Relaxed structures from a DFT study of Al at the (20-21)[1-210] symmetric tilt grain boundary in hcp Ru

They can include metastable forms and reference structures, such as a clean host or a free molecule. Learned potentials proposed many of the starting structures, and made any amorphous part.

A periodic cell (AlRu131), relaxed in r2SCAN with the first 18 atoms held:
132
Lattice="8.1123 0 0 -4.0562 8.8405 0 0 0 25.0707" pbc="T T T"
Ru 1.352 1.648 0
Ru 4.056 1.648 0
Ru 6.76 1.648 0
Ru -1.352 8.221 0
Ru 1.352 8.221 0
Ru 4.056 8.221 0
Ru -1.352 4.112 1.175
Ru 1.352 4.112 1.175
Ru 4.056 4.112 1.175
Ru -2.704 6.351 1.331
Ru 0 6.351 1.331
Ru 2.704 6.351 1.331
Ru -2.704 6.351 23.74
Ru 0 6.351 23.74
Ru 2.704 6.351 23.74
Ru -1.352 4.112 23.895
Ru 1.352 4.112 23.895
Ru 4.056 4.112 23.895
Ru 1.349 0.003 2.204
Ru 4.053 0.002 2.204
Ru 6.757 0.002 2.205
Ru 0 2.246 2.368
Ru 2.704 2.247 2.366
Ru 5.408 2.246 2.365
Ru -0.001 4.713 3.388
Ru 2.701 4.712 3.389
Ru 5.408 4.712 3.388
Ru -1.353 6.992 3.518
Ru 1.351 6.992 3.518
Ru 4.055 6.992 3.52
Ru -0.003 0.61 4.481
Ru 2.702 0.609 4.481
Ru 5.405 0.61 4.481
Ru 1.353 2.86 4.657
Ru 4.056 2.863 4.659
Ru 6.76 2.861 4.657
Ru -1.357 5.349 5.614
Ru 1.35 5.349 5.614
Ru 4.053 5.35 5.615
Ru -2.705 7.606 5.804
Ru 0.001 7.608 5.804
Ru 2.706 7.607 5.804
Ru 1.348 1.226 6.728
Ru 4.052 1.228 6.727
Ru 6.757 1.227 6.728
Ru 0.001 3.485 6.915
Ru 2.705 3.489 6.916
Ru 5.409 3.488 6.916
Ru -2.699 5.978 7.883
Ru -0.002 5.972 7.882
Ru 2.694 5.978 7.883
Ru -1.352 8.228 8.05
Ru 1.351 8.228 8.052
Ru 4.057 8.226 8.052
Ru -0.003 1.833 9.016
Ru 2.702 1.85 9.008
Ru 5.404 1.851 9.009
Ru -1.352 4.106 9.14
Ru 1.35 4.107 9.14
Ru 4.055 4.12 9.151
Ru -1.367 6.579 10.143
Ru 1.361 6.579 10.145
Ru 4.053 6.583 10.174
Ru 4.055 0.008 10.317
Ru -2.701 8.829 10.332
Ru 2.7 8.828 10.332
Ru 1.35 2.478 11.201
Ru 4.051 2.471 11.208
Ru 6.754 2.478 11.202
Ru -0.001 4.704 11.394
Ru 2.702 4.718 11.358
Ru 5.408 4.718 11.357
Ru -0.001 0.616 12.536
Ru 2.677 0.636 12.536
Ru 5.432 0.636 12.536
Ru -2.719 7.183 12.535
Al -0.003 7.167 12.535
Ru 2.712 7.184 12.534
Ru -0.001 4.704 13.678
Ru 2.702 4.721 13.715
Ru 5.408 4.719 13.715
Ru 1.352 2.478 13.869
Ru 4.053 2.472 13.862
Ru 6.755 2.478 13.869
Ru -2.701 8.829 14.739
Ru 2.7 8.829 14.739
Ru 4.056 0.008 14.755
Ru -1.365 6.58 14.928
Ru 1.362 6.58 14.927
Ru 4.056 6.584 14.898
Ru -1.352 4.107 15.931
Ru 1.351 4.107 15.931
Ru 4.056 4.12 15.92
Ru -0.002 1.833 16.055
Ru 2.704 1.851 16.062
Ru 5.405 1.851 16.062
Ru -1.353 8.229 17.021
Ru 1.351 8.229 17.021
Ru 4.056 8.226 17.02
Ru -2.698 5.979 17.187
Ru -0.001 5.973 17.189
Ru 2.695 5.979 17.188
Ru 0.001 3.486 18.156
Ru 2.705 3.49 18.155
Ru 5.409 3.489 18.155
Ru 1.349 1.227 18.342
Ru 4.054 1.228 18.343
Ru 6.758 1.227 18.342
Ru -2.705 7.608 19.267
Ru 0.001 7.609 19.267
Ru 2.706 7.608 19.268
Ru -1.356 5.35 19.457
Ru 1.351 5.35 19.457
Ru 4.054 5.35 19.455
Ru 1.353 2.861 20.414
Ru 4.057 2.863 20.412
Ru 6.76 2.861 20.413
Ru -0.001 0.611 20.589
Ru 2.704 0.61 20.59
Ru 5.407 0.611 20.589
Ru -1.353 6.993 21.553
Ru 1.351 6.993 21.553
Ru 4.056 6.992 21.551
Ru 0 4.714 21.682
Ru 2.702 4.713 21.682
Ru 5.409 4.713 21.682
Ru -0.001 2.246 22.703
Ru 2.703 2.247 22.705
Ru 5.407 2.247 22.705
Ru 1.35 0.003 22.866
Ru 4.054 0.003 22.867
Ru 6.758 0.003 22.867

A periodic cell (AlRu131), relaxed in r2SCAN with the first 18 atoms held:
132
Lattice="8.1123 0 0 -4.0562 8.8405 0 0 0 25.0707" pbc="T T T"
Ru 1.352 1.648 0
Ru 4.056 1.648 0
Ru 6.76 1.648 0
Ru -1.352 8.221 0
Ru 1.352 8.221 0
Ru 4.056 8.221 0
Ru -1.352 4.112 1.175
Ru 1.352 4.112 1.175
Ru 4.056 4.112 1.175
Ru -2.704 6.351 1.331
Ru 0 6.351 1.331
Ru 2.704 6.351 1.331
Ru -2.704 6.351 23.74
Ru 0 6.351 23.74
Ru 2.704 6.351 23.74
Ru -1.352 4.112 23.895
Ru 1.352 4.112 23.895
Ru 4.056 4.112 23.895
Ru 1.348 0.004 2.206
Ru 4.053 0.005 2.204
Ru 6.759 0.004 2.206
Ru 0 2.249 2.368
Ru 2.704 2.248 2.367
Ru 5.408 2.248 2.367
Ru -0.001 4.717 3.388
Ru 2.704 4.718 3.389
Ru 5.406 4.718 3.389
Ru -1.354 6.997 3.518
Ru 1.353 6.997 3.518
Ru 4.056 6.997 3.525
Ru -0.003 0.614 4.483
Ru 2.701 0.617 4.481
Ru 5.405 0.618 4.481
Ru 1.352 2.868 4.657
Ru 4.056 2.866 4.663
Ru 6.76 2.869 4.657
Ru -1.355 5.358 5.615
Ru 1.348 5.358 5.614
Ru 4.053 5.355 5.62
Ru -2.7 7.622 5.813
Ru 0 7.618 5.806
Ru 2.7 7.622 5.813
Ru 1.346 1.242 6.728
Ru 4.053 1.233 6.732
Ru 6.758 1.242 6.728
Ru 0.001 3.493 6.921
Ru 2.703 3.498 6.911
Ru 5.409 3.497 6.911
Ru -2.707 5.977 7.875
Ru -0.002 5.989 7.878
Ru 2.701 5.978 7.875
Ru -1.353 8.235 8.041
Ru 1.353 8.235 8.042
Ru 4.057 8.221 8.059
Ru -0.003 1.868 9.011
Ru 2.696 1.882 9.011
Ru 5.411 1.883 9.011
Ru -1.353 4.133 9.148
Ru 1.351 4.132 9.149
Ru 4.055 4.111 9.151
Ru -1.355 6.564 10.187
Ru 1.351 6.563 10.188
Ru 4.053 6.579 10.169
Ru -2.746 8.838 10.329
Al 0 8.809 10.313
Ru 2.745 8.837 10.329
Ru 1.346 2.481 11.205
Ru 4.051 2.485 11.204
Ru 6.757 2.482 11.205
Ru -0.001 4.724 11.371
Ru 2.705 4.726 11.369
Ru 5.404 4.727 11.368
Ru -0.001 0.609 12.54
Ru 2.693 0.599 12.52
Ru 5.415 0.6 12.519
Ru -0.005 7.145 12.548
Ru -2.71 7.179 12.535
Ru 2.701 7.179 12.534
Ru -0.001 4.702 13.731
Ru 2.7 4.713 13.715
Ru 5.409 4.713 13.714
Ru 1.356 2.47 13.866
Ru 4.053 2.459 13.86
Ru 6.75 2.47 13.866
Ru -2.699 8.821 14.737
Ru -0.001 8.816 14.725
Ru 2.697 8.819 14.736
Ru -1.354 6.575 14.915
Ru 1.349 6.576 14.915
Ru 4.054 6.58 14.901
Ru -1.357 4.108 15.929
Ru 1.353 4.108 15.929
Ru 4.055 4.107 15.919
Ru -0.002 1.83 16.051
Ru 2.703 1.829 16.055
Ru 5.405 1.83 16.054
Ru -1.353 8.214 17.018
Ru 1.35 8.214 17.018
Ru 4.055 8.215 17.012
Ru -2.708 5.964 17.196
Ru -0.003 5.963 17.197
Ru 2.702 5.964 17.195
Ru 0 3.476 18.153
Ru 2.706 3.478 18.155
Ru 5.407 3.477 18.155
Ru 1.349 1.219 18.338
Ru 4.053 1.217 18.34
Ru 6.757 1.218 18.339
Ru -2.703 7.602 19.266
Ru 0 7.601 19.268
Ru 2.703 7.602 19.266
Ru -1.356 5.342 19.454
Ru 1.349 5.342 19.454
Ru 4.053 5.343 19.454
Ru 1.352 2.856 20.411
Ru 4.056 2.855 20.411
Ru 6.76 2.856 20.411
Ru -0.002 0.605 20.587
Ru 2.702 0.606 20.588
Ru 5.406 0.606 20.588
Ru -1.354 6.989 21.552
Ru 1.351 6.989 21.551
Ru 4.055 6.989 21.553
Ru -0.001 4.709 21.681
Ru 2.703 4.709 21.682
Ru 5.407 4.709 21.682
Ru -0.001 2.245 22.703
Ru 2.703 2.244 22.704
Ru 5.408 2.244 22.704
Ru 1.35 0.001 22.865
Ru 4.054 0 22.866
Ru 6.758 0 22.866

A periodic cell (AlRu131), relaxed in r2SCAN with the first 18 atoms held:
132
Lattice="8.1123 0 0 -4.0562 8.8405 0 0 0 25.0707" pbc="T T T"
Ru 1.352 1.648 0
Ru 4.056 1.648 0
Ru 6.76 1.648 0
Ru -1.352 8.221 0
Ru 1.352 8.221 0
Ru 4.056 8.221 0
Ru -1.352 4.112 1.175
Ru 1.352 4.112 1.175
Ru 4.056 4.112 1.175
Ru -2.704 6.351 1.331
Ru 0 6.351 1.331
Ru 2.704 6.351 1.331
Ru -2.704 6.351 23.74
Ru 0 6.351 23.74
Ru 2.704 6.351 23.74
Ru -1.352 4.112 23.895
Ru 1.352 4.112 23.895
Ru 4.056 4.112 23.895
Ru 1.349 0.002 2.204
Ru 4.051 0.003 2.206
Ru 6.76 0.003 2.205
Ru 0.001 2.247 2.365
Ru 2.703 2.247 2.364
Ru 5.408 2.246 2.369
Ru -0.002 4.712 3.386
Ru 2.703 4.712 3.386
Ru 5.407 4.71 3.387
Ru -1.353 6.993 3.518
Ru 1.351 6.994 3.522
Ru 4.056 6.993 3.518
Ru -0.004 0.612 4.478
Ru 2.703 0.612 4.478
Ru 5.405 0.614 4.482
Ru 1.352 2.863 4.661
Ru 4.057 2.861 4.661
Ru 6.759 2.861 4.661
Ru -1.355 5.351 5.614
Ru 1.348 5.352 5.615
Ru 4.052 5.352 5.613
Ru -2.704 7.61 5.804
Ru 0.001 7.614 5.8
Ru 2.704 7.613 5.8
Ru 1.349 1.228 6.74
Ru 4.043 1.234 6.737
Ru 6.766 1.234 6.738
Ru 0.002 3.489 6.913
Ru 2.703 3.489 6.913
Ru 5.408 3.494 6.912
Ru -2.707 5.966 7.877
Ru -0.002 5.981 7.865
Ru 2.701 5.982 7.867
Ru -1.352 8.213 8.059
Ru 1.352 8.221 8.051
Ru 4.056 8.214 8.058
Ru -0.023 1.84 8.984
Ru 2.721 1.841 8.984
Ru 5.405 1.836 9.019
Ru -1.346 4.116 9.148
Ru 4.047 4.116 9.148
Ru 1.35 4.142 9.159
Ru -1.358 6.589 10.161
Ru 1.349 6.588 10.162
Ru 4.057 6.588 10.161
Ru 4.051 0 10.331
Ru 6.764 -0.001 10.331
Ru -2.705 8.807 10.332
Al 1.35 2.475 11.221
Ru 4.058 2.483 11.203
Ru 6.749 2.483 11.204
Ru 5.407 4.73 11.347
Ru -0.022 4.765 11.34
Ru 2.722 4.766 11.341
Ru -0.026 0.609 12.538
Ru 2.729 0.609 12.539
Ru 5.407 0.609 12.537
Ru -2.708 7.202 12.525
Ru -0.002 7.181 12.551
Ru 2.699 7.182 12.553
Ru -0.001 4.724 13.719
Ru 2.704 4.723 13.718
Ru 5.408 4.718 13.705
Ru 1.348 2.483 13.889
Ru 4.052 2.473 13.871
Ru 6.758 2.474 13.871
Ru -2.705 8.823 14.734
Ru 0.001 8.823 14.745
Ru 2.702 8.824 14.745
Ru -1.355 6.583 14.905
Ru 1.352 6.586 14.91
Ru 4.056 6.582 14.905
Ru -1.354 4.124 15.922
Ru 1.351 4.124 15.93
Ru 4.056 4.123 15.923
Ru 0.001 1.84 16.057
Ru 2.7 1.84 16.056
Ru 5.407 1.843 16.054
Ru -1.353 8.221 17.019
Ru 1.351 8.222 17.02
Ru 4.055 8.221 17.018
Ru -2.706 5.971 17.197
Ru -0.003 5.97 17.2
Ru 2.703 5.97 17.2
Ru -0.001 3.483 18.155
Ru 2.705 3.483 18.155
Ru 5.409 3.481 18.154
Ru 1.349 1.224 18.338
Ru 4.053 1.223 18.342
Ru 6.759 1.222 18.343
Ru -2.704 7.606 19.268
Ru 0 7.607 19.269
Ru 2.705 7.607 19.269
Ru -1.355 5.347 19.456
Ru 1.349 5.348 19.454
Ru 4.053 5.346 19.456
Ru 1.352 2.86 20.409
Ru 4.057 2.859 20.412
Ru 6.76 2.859 20.412
Ru -0.002 0.61 20.589
Ru 2.703 0.61 20.589
Ru 5.407 0.609 20.589
Ru -1.353 6.991 21.553
Ru 1.351 6.991 21.553
Ru 4.055 6.991 21.553
Ru -0.001 4.711 21.682
Ru 2.704 4.711 21.683
Ru 5.407 4.712 21.682
Ru -0.001 2.245 22.704
Ru 2.703 2.246 22.705
Ru 5.407 2.246 22.703
Ru 1.35 0.002 22.866
Ru 4.054 0.003 22.866
Ru 6.758 0.002 22.866

A periodic cell (AlRu131), relaxed in r2SCAN with the first 18 atoms held:
132
Lattice="8.1123 0 0 -4.0562 8.8405 0 0 0 25.0707" pbc="T T T"
Ru 1.352 1.648 0
Ru 4.056 1.648 0
Ru 6.76 1.648 0
Ru -1.352 8.221 0
Ru 1.352 8.221 0
Ru 4.056 8.221 0
Ru -1.352 4.112 1.175
Ru 1.352 4.112 1.175
Ru 4.056 4.112 1.175
Ru -2.704 6.351 1.331
Ru 0 6.351 1.331
Ru 2.704 6.351 1.331
Ru -2.704 6.351 23.74
Ru 0 6.351 23.74
Ru 2.704 6.351 23.74
Ru -1.352 4.112 23.895
Ru 1.352 4.112 23.895
Ru 4.056 4.112 23.895
Ru 1.348 0.003 2.205
Ru 4.053 0.004 2.204
Ru 6.758 0.003 2.205
Ru 0 2.248 2.367
Ru 2.703 2.247 2.367
Ru 5.409 2.247 2.367
Ru -0.001 4.714 3.388
Ru 2.704 4.715 3.389
Ru 5.406 4.715 3.389
Ru -1.353 6.994 3.52
Ru 1.351 6.995 3.52
Ru 4.056 6.995 3.52
Ru -0.003 0.616 4.483
Ru 2.703 0.615 4.484
Ru 5.403 0.615 4.484
Ru 1.355 2.866 4.66
Ru 4.056 2.867 4.664
Ru 6.758 2.865 4.66
Ru -1.357 5.354 5.616
Ru 1.349 5.354 5.616
Ru 4.052 5.354 5.616
Ru -2.704 7.615 5.804
Ru 0 7.61 5.809
Ru 2.704 7.615 5.804
Ru 1.349 1.234 6.728
Ru 4.053 1.229 6.733
Ru 6.756 1.234 6.73
Ru 0 3.495 6.919
Ru 2.703 3.495 6.923
Ru 5.409 3.495 6.923
Ru -2.706 5.986 7.873
Ru -0.003 5.976 7.883
Ru 2.7 5.986 7.873
Ru -1.352 8.234 8.054
Ru 1.351 8.234 8.053
Ru 4.057 8.235 8.052
Ru 2.704 1.85 9.023
Ru 5.402 1.849 9.023
Ru -0.003 1.861 9.015
Ru -1.361 4.119 9.127
Ru 1.358 4.119 9.126
Ru 4.054 4.127 9.152
Ru -1.372 6.624 10.166
Ru 1.367 6.625 10.165
Ru 4.052 6.618 10.163
Ru 1.347 0.005 10.331
Ru 6.763 0.005 10.331
Ru -0.001 8.824 10.348
Ru 1.34 2.466 11.222
Ru 4.052 2.477 11.214
Ru 6.764 2.465 11.221
Al -0.004 4.743 11.241
Ru 2.736 4.733 11.363
Ru 5.37 4.733 11.363
Ru -0.001 0.613 12.54
Ru 2.7 0.618 12.543
Ru 5.408 0.618 12.544
Ru -2.71 7.195 12.534
Ru -0.003 7.157 12.541
Ru 2.702 7.196 12.534
Ru 0 4.696 13.695
Ru 2.716 4.716 13.706
Ru 5.395 4.717 13.706
Ru 1.352 2.467 13.88
Ru 4.053 2.472 13.873
Ru 6.755 2.468 13.879
Ru -2.704 8.816 14.749
Ru -0.001 8.826 14.734
Ru 2.702 8.816 14.748
Ru -1.35 6.583 14.891
Ru 1.347 6.584 14.892
Ru 4.054 6.576 14.906
Ru -1.357 4.122 15.905
Ru 1.356 4.121 15.905
Ru 4.056 4.119 15.928
Ru -0.002 1.835 16.056
Ru 2.704 1.842 16.061
Ru 5.406 1.842 16.061
Ru -1.353 8.217 17.014
Ru 1.351 8.217 17.014
Ru 4.056 8.22 17.019
Ru -2.705 5.968 17.195
Ru -0.002 5.964 17.189
Ru 2.702 5.968 17.195
Ru 0 3.481 18.151
Ru 2.703 3.482 18.152
Ru 5.411 3.482 18.152
Ru 1.35 1.222 18.34
Ru 4.054 1.22 18.341
Ru 6.758 1.222 18.34
Ru -2.703 7.605 19.266
Ru 0.001 7.603 19.266
Ru 2.703 7.605 19.267
Ru -1.354 5.345 19.453
Ru 1.349 5.346 19.452
Ru 4.053 5.346 19.451
Ru 1.352 2.859 20.409
Ru 4.056 2.858 20.411
Ru 6.761 2.859 20.409
Ru -0.001 0.607 20.588
Ru 2.703 0.608 20.588
Ru 5.407 0.609 20.588
Ru -1.353 6.99 21.552
Ru 1.351 6.991 21.551
Ru 4.055 6.991 21.551
Ru -0.001 4.711 21.681
Ru 2.703 4.711 21.681
Ru 5.407 4.711 21.681
Ru -0.001 2.245 22.704
Ru 2.703 2.247 22.702
Ru 5.408 2.246 22.702
Ru 1.35 0.002 22.865
Ru 4.054 0.001 22.866
Ru 6.758 0.001 22.866

A periodic cell (AlRu131), relaxed in r2SCAN with the first 18 atoms held:
132
Lattice="8.1123 0 0 -4.0562 8.8405 0 0 0 25.0707" pbc="T T T"
Ru 1.352 1.648 0
Ru 4.056 1.648 0
Ru 6.76 1.648 0
Ru -1.352 8.221 0
Ru 1.352 8.221 0
Ru 4.056 8.221 0
Ru -1.352 4.112 1.175
Ru 1.352 4.112 1.175
Ru 4.056 4.112 1.175
Ru -2.704 6.351 1.331
Ru 0 6.351 1.331
Ru 2.704 6.351 1.331
Ru -2.704 6.351 23.74
Ru 0 6.351 23.74
Ru 2.704 6.351 23.74
Ru -1.352 4.112 23.895
Ru 1.352 4.112 23.895
Ru 4.056 4.112 23.895
Ru 1.35 0.001 2.204
Ru 4.054 0.002 2.204
Ru 6.758 0.003 2.204
Ru 0 2.247 2.365
Ru 2.704 2.246 2.365
Ru 5.408 2.248 2.369
Ru -0.002 4.711 3.387
Ru 2.704 4.711 3.386
Ru 5.407 4.714 3.389
Ru -1.353 6.991 3.52
Ru 1.352 6.992 3.516
Ru 4.056 6.99 3.519
Ru -0.004 0.61 4.479
Ru 2.702 0.61 4.479
Ru 5.405 0.609 4.48
Ru 1.352 2.86 4.659
Ru 4.057 2.862 4.657
Ru 6.76 2.861 4.657
Ru 1.349 5.348 5.617
Ru -1.348 5.355 5.622
Ru 4.045 5.354 5.622
Ru -2.704 7.613 5.8
Ru 0.001 7.607 5.802
Ru 2.703 7.607 5.801
Ru 1.349 1.219 6.734
Ru 4.051 1.232 6.723
Ru 6.76 1.232 6.724
Ru 0 3.476 6.915
Ru 2.705 3.476 6.915
Ru 5.409 3.488 6.915
Ru -2.707 5.965 7.878
Ru -0.012 5.968 7.869
Ru 2.711 5.968 7.868
Ru 1.353 8.246 8.042
Ru -1.349 8.221 8.052
Ru 4.053 8.221 8.051
Ru -0.001 1.838 9.006
Ru 2.698 1.84 9.005
Ru 5.405 1.831 9.02
Ru -1.356 4.119 9.141
Ru 1.35 4.095 9.147
Ru 4.057 4.119 9.142
Ru -1.383 6.58 10.156
Al 1.349 6.629 10.199
Ru 4.081 6.58 10.156
Ru 4.047 0.029 10.314
Ru 6.765 0.027 10.315
Ru -2.706 8.839 10.327
Ru 1.347 2.493 11.194
Ru 4.046 2.49 11.213
Ru 6.759 2.49 11.214
Ru -0.01 4.708 11.352
Ru 2.71 4.708 11.354
Ru 5.406 4.708 11.372
Ru -0.003 0.613 12.537
Ru 2.704 0.613 12.538
Ru 5.406 0.606 12.536
Ru -2.709 7.189 12.521
Ru -0.007 7.186 12.589
Ru 2.702 7.187 12.589
Ru -0.003 4.724 13.713
Ru 2.705 4.725 13.713
Ru 5.407 4.728 13.714
Ru 1.349 2.485 13.86
Ru 4.052 2.484 13.865
Ru 6.757 2.484 13.865
Ru 1.35 -0.001 14.744
Ru 4.055 0.002 14.752
Ru 6.76 0.002 14.753
Ru -1.351 6.594 14.906
Ru 1.35 6.589 14.895
Ru 4.051 6.593 14.906
Ru -1.354 4.127 15.926
Ru 1.351 4.127 15.924
Ru 4.055 4.126 15.926
Ru 0 1.847 16.058
Ru 2.7 1.847 16.058
Ru 5.406 1.843 16.055
Ru -1.354 8.225 17.021
Ru 1.35 8.223 17.018
Ru 4.056 8.225 17.02
Ru -2.707 5.975 17.2
Ru -0.005 5.974 17.203
Ru 2.703 5.975 17.203
Ru 0.001 3.486 18.154
Ru 2.704 3.487 18.154
Ru 5.409 3.485 18.154
Ru 1.349 1.228 18.341
Ru 4.053 1.228 18.343
Ru 6.757 1.228 18.342
Ru -2.704 7.611 19.269
Ru 0 7.61 19.27
Ru 2.704 7.611 19.27
Ru -1.354 5.351 19.455
Ru 1.349 5.351 19.455
Ru 4.052 5.351 19.455
Ru 1.352 2.862 20.411
Ru 4.056 2.862 20.412
Ru 6.76 2.862 20.412
Ru -0.001 0.612 20.59
Ru 2.703 0.612 20.59
Ru 5.407 0.612 20.589
Ru -1.353 6.993 21.553
Ru 1.351 6.993 21.554
Ru 4.055 6.993 21.553
Ru -0.001 4.713 21.683
Ru 2.704 4.713 21.682
Ru 5.407 4.713 21.683
Ru -0.001 2.247 22.704
Ru 2.703 2.247 22.705
Ru 5.407 2.247 22.704
Ru 1.35 0.003 22.866
Ru 4.054 0.003 22.867
Ru 6.758 0.003 22.867

A periodic cell (AlRu131), relaxed in r2SCAN with the first 18 atoms held:
132
Lattice="8.1123 0 0 -4.0562 8.8405 0 0 0 25.0707" pbc="T T T"
Ru 1.352 1.648 0
Ru 4.056 1.648 0
Ru 6.76 1.648 0
Ru -1.352 8.221 0
Ru 1.352 8.221 0
Ru 4.056 8.221 0
Ru -1.352 4.112 1.175
Ru 1.352 4.112 1.175
Ru 4.056 4.112 1.175
Ru -2.704 6.351 1.331
Ru 0 6.351 1.331
Ru 2.704 6.351 1.331
Ru -2.704 6.351 23.74
Ru 0 6.351 23.74
Ru 2.704 6.351 23.74
Ru -1.352 4.112 23.895
Ru 1.352 4.112 23.895
Ru 4.056 4.112 23.895
Ru 1.349 0.003 2.205
Ru 4.054 0.002 2.207
Ru 6.756 0.003 2.206
Ru -0.003 2.246 2.365
Ru 2.706 2.246 2.364
Ru 5.407 2.246 2.371
Ru -0.002 4.714 3.387
Ru 2.703 4.713 3.386
Ru 5.407 4.708 3.387
Ru -1.353 6.992 3.518
Ru 1.352 6.989 3.524
Ru 4.056 6.993 3.519
Ru -0.002 0.61 4.481
Ru 2.7 0.611 4.48
Ru 5.405 0.605 4.483
Ru 1.352 2.863 4.663
Ru 4.053 2.867 4.67
Ru 6.764 2.867 4.669
Ru 1.348 5.346 5.622
Ru -1.357 5.352 5.618
Ru 4.053 5.352 5.617
Ru -2.704 7.603 5.808
Ru 0.001 7.612 5.799
Ru 2.703 7.612 5.798
Ru 1.348 1.229 6.728
Ru 4.051 1.22 6.732
Ru 6.758 1.219 6.733
Ru -0.003 3.478 6.895
Ru 2.707 3.478 6.894
Ru 5.408 3.473 6.928
Ru -2.708 5.986 7.872
Ru -0.004 5.991 7.876
Ru 2.701 5.992 7.877
Ru -1.355 8.221 8.055
Ru 1.351 8.206 8.068
Ru 4.059 8.22 8.055
Ru -0.013 1.803 9.026
Ru 2.711 1.804 9.026
Ru 5.405 1.839 9.018
Ru -1.388 4.12 9.149
Al 1.351 4.1 9.08
Ru 4.09 4.12 9.151
Ru -1.352 6.579 10.175
Ru 1.349 6.615 10.164
Ru 4.051 6.579 10.175
Ru 1.35 0 10.334
Ru -0.005 8.83 10.342
Ru 2.707 8.83 10.341
Ru 1.347 2.492 11.197
Ru 4.054 2.479 11.206
Ru 6.752 2.48 11.206
Ru 0.027 4.698 11.345
Ru 2.673 4.699 11.343
Ru 5.405 4.726 11.371
Ru 0.004 0.617 12.541
Ru 2.697 0.618 12.541
Ru 5.407 0.62 12.541
Ru -2.708 7.186 12.54
Ru -0.007 7.201 12.532
Ru 2.703 7.2 12.533
Ru -0.012 4.743 13.699
Ru 2.716 4.743 13.698
Ru 5.408 4.735 13.72
Ru 1.349 2.494 13.861
Ru 4.05 2.494 13.863
Ru 6.761 2.493 13.863
Ru 1.351 0.001 14.742
Ru 4.057 0.003 14.743
Ru 6.759 0.003 14.744
Ru -1.355 6.601 14.909
Ru 1.351 6.6 14.896
Ru 4.056 6.601 14.909
Ru -1.351 4.128 15.924
Ru 1.351 4.135 15.896
Ru 4.054 4.129 15.925
Ru -0.001 1.851 16.057
Ru 2.702 1.851 16.057
Ru 5.407 1.853 16.051
Ru -1.352 8.232 17.022
Ru 1.351 8.232 17.016
Ru 4.055 8.232 17.022
Ru -2.706 5.981 17.195
Ru 0 5.979 17.194
Ru 2.7 5.98 17.194
Ru 0.002 3.492 18.153
Ru 2.704 3.492 18.153
Ru 5.41 3.493 18.151
Ru 1.349 1.234 18.34
Ru 4.053 1.233 18.339
Ru 6.758 1.232 18.339
Ru -2.703 7.615 19.267
Ru 0.001 7.615 19.266
Ru 2.704 7.614 19.267
Ru -1.354 5.355 19.453
Ru 1.35 5.354 19.453
Ru 4.053 5.355 19.453
Ru 1.352 2.866 20.409
Ru 4.056 2.866 20.409
Ru 6.761 2.866 20.408
Ru -0.002 0.615 20.589
Ru 2.703 0.615 20.589
Ru 5.407 0.616 20.589
Ru -1.353 6.995 21.552
Ru 1.351 6.996 21.552
Ru 4.055 6.995 21.552
Ru -0.001 4.715 21.682
Ru 2.703 4.715 21.682
Ru 5.407 4.715 21.682
Ru -0.001 2.248 22.703
Ru 2.703 2.248 22.703
Ru 5.408 2.249 22.702
Ru 1.35 0.004 22.866
Ru 4.054 0.004 22.866
Ru 6.758 0.004 22.866
